Relaxed structures: P42/mnm IrO2(110) on Ccce AuSn4(010)

2 cells of IrO2(110) on 1 of AuSn4(010), with [001] along [001]; the film is strained by +3.3% and +3.1% in the plane and −1.2% along its normal. The learned potential PET-MAD placed the film on the substrate, for up to three pairs of terminations. DFT then relaxed up to 6 Å on each side of the interface, with the rest of the substrate held and the rest of the film rigid, and the same atoms of each slab alone.

The interface (4 Au, 16 Ir, 32 O and 16 Sn atoms), relaxed in r2SCAN+rVV10:
68
Lattice="6.5157 0 0 0 6.5326 0 0 0 36" pbc="T T F"
Au 6.513 6.525 6.565
Sn 1.854 4.696 6.946
Sn 4.656 1.823 6.951
Sn 1.808 1.851 7.006
Sn 4.698 4.671 7.01
Sn 1.076 1.083 9.811
Sn 4.334 2.194 9.842
Sn 2.18 4.349 9.843
Sn 5.443 5.458 9.812
Au 3.258 0 11.365
Au 0 3.266 11.365
Sn 1.17 5.386 12.856
Sn 4.701 4.979 13.141
Sn 4.594 1.839 13.238
Sn 1.41 1.873 13.314
Sn 2.472 4.342 15.258
Sn 0.082 6.186 15.948
Au 1.056 2.147 16.181
Sn 3.563 0.627 16.524
Sn 5.097 3.409 16.712
O 0.663 5.406 17.811
O 3.951 5.418 17.778
O 2.312 0.845 18.937
O 5.604 0.916 18.944
Ir 0.722 2.125 18.892
Ir 3.944 2.108 18.865
O 2.319 3.356 18.889
O 5.592 3.424 18.858
Ir 2.307 5.363 19.006
Ir 5.577 5.473 19.038
O 0.687 5.411 20.187
O 3.928 5.42 20.181
O 0.67 2.188 20.898
O 3.925 2.205 20.896
O 2.297 0.16 22.097
O 5.553 0.16 22.085
Ir 2.295 2.186 22.077
Ir 5.554 2.187 22.073
O 2.296 4.209 22.099
O 5.554 4.21 22.094
Ir 0.67 5.45 22.103
Ir 3.924 5.449 22.101
O 0.666 2.189 23.26
O 3.924 2.189 23.26
O 0.666 5.451 24.028
O 3.924 5.451 24.028
O 2.296 0.941 25.222
O 5.554 0.941 25.222
Ir 0.667 2.187 25.218
Ir 3.924 2.187 25.218
O 2.295 3.43 25.221
O 5.553 3.43 25.221
Ir 2.295 5.452 25.216
Ir 5.553 5.452 25.216
O 0.666 5.448 26.386
O 3.924 5.448 26.386
O 0.666 2.192 27.153
O 3.924 2.192 27.153
Ir 0.667 5.461 28.291
Ir 3.924 5.461 28.291
O 2.296 0.163 28.42
O 5.554 0.163 28.42
Ir 2.297 2.195 28.38
Ir 5.555 2.195 28.38
O 2.296 4.226 28.417
O 5.554 4.226 28.417
O 0.667 2.198 29.489
O 3.924 2.198 29.489

The strained slab of P42/mnm IrO2(110) alone (16 Ir and 32 O atoms), relaxed in r2SCAN+rVV10:
48
Lattice="6.5157 0 0 0 6.5326 0 0 0 25.6" pbc="T T F"
O 0.369 5.579 6.974
O 3.628 5.58 6.974
O 1.998 1.074 8.084
O 5.256 1.074 8.084
O 1.998 3.551 8.085
O 5.256 3.551 8.085
Ir 1.998 5.579 8.104
Ir 5.256 5.579 8.105
Ir 0.369 2.312 8.182
Ir 3.627 2.313 8.182
O 0.37 5.578 9.303
O 3.627 5.578 9.303
O 0.369 2.307 10.076
O 3.627 2.307 10.076
O 1.998 0.281 11.237
O 5.256 0.281 11.237
Ir 1.998 2.308 11.244
Ir 5.256 2.308 11.244
O 1.998 4.335 11.234
O 5.256 4.334 11.235
Ir 0.369 5.574 11.235
Ir 3.627 5.574 11.235
O 0.37 2.308 12.416
O 3.627 2.308 12.416
O 0.369 5.569 13.184
O 3.627 5.569 13.184
O 1.999 1.06 14.378
O 5.257 1.06 14.378
Ir 0.37 2.305 14.374
Ir 3.628 2.305 14.374
O 1.998 3.549 14.378
O 5.256 3.549 14.378
Ir 1.998 5.57 14.372
Ir 5.256 5.57 14.372
O 0.369 5.566 15.542
O 3.627 5.566 15.542
O 0.369 2.31 16.309
O 3.627 2.31 16.309
Ir 0.37 5.58 17.447
Ir 3.627 5.58 17.447
Ir 2 2.313 17.536
Ir 5.258 2.313 17.536
O 1.999 0.282 17.576
O 5.257 0.282 17.576
O 1.999 4.345 17.574
O 5.257 4.345 17.574
O 0.37 2.317 18.646
O 3.628 2.317 18.646
